La3Ni2N3P2 (I4/mmm)

The starting structure is a guess, made by putting other elements into another crystal's structure, and relaxing or resizing it with learned potentials.

Structure relaxed by r2SCAN in our DFT code. Relaxed separately: PBEsol (our DFT code) and the machine-learned potential SevenNet-0.

Computing times, on virtual CPUs of a shared AMD EPYC server
Method | k-points | One run
r2SCAN (our DFT code) | 9×9×9 | 79 s on 1 CPU
r2SCAN (VASP) | 9×9×9 | not given
PBEsol (our DFT code) | 9×9×9 | 54 s on 1 CPU
r2SCAN+rVV10 (our DFT code) | 9×9×9 | 50 s on 1 CPU
HSE06 (our DFT code) | 9×9×9 | 58 s on 16 CPUs
SevenNet-0 | n/a | under 1 s on 1 CPU
PBEsol+DMFT (w2dynamics) | 10×10×10 | not given
One run is the wall time to compute the 10-atom cell from scratch, at fixed geometry with those k-points, plus any analysis of its bands, orbitals and charges, which differs between methods. DMFT's k-points and times are for primitive cells, which can have fewer atoms, and one run covers its bands and all the iterations of its loop.

The properties listed below are for a state with no moment on Ni. The formation energy's elemental references include orthorhombic P. The density of states is a broadened average over interpolated bands, and can be 20% or more from the value at the Fermi level itself.

The crystal is tetragonal, I4/mmm (No. 139), with a = 3.803 Å, c = 21.404 Å. Its sites are N 2b (0, 0, 1/2), 4e (0, 0, 0.1153); P 4e (0, 0, 0.1952); Ni 4d (0, 1/2, 1/4); La 2a (0, 0, 0), 4e (0, 0, 0.3765).

Property | r2SCAN | PBEsol | SevenNet-0
Formation energy (eV/atom) | −1.360 | −1.312 | −1.118
Volume per atom (Å³) | 15.48 | 15.09 | 15.28
Bulk modulus (GPa) | n/a | 157 | 149
Density of states at E_F (states/eV per atom) | 0.32 | 0.33 | n/a
Shear modulus (GPa) | n/a | 84 | 51
Debye temperature from elasticity (K) | n/a | 465 | 366
Highest phonon at Γ (cm⁻¹) | n/a | 795 | 802

It has no band gap in r2SCAN. It has none in HSE06 either. Dynamical mean-field theory (PBEsol+DMFT in w2dynamics; U = 8.9 eV and J = 0.93 eV on Ni d; a static U of 6 eV on N p and 2 eV on P p; no 4f states) describes the paramagnet at 600 K. Such results depend on U and J, and some true Mott insulators stay metals. The paramagnet is a Fermi liquid. It has a mass enhancement of 1.0 and no large unscreened d moment.

At 0 K, PBEsol finds no imaginary vibration at the zone centre.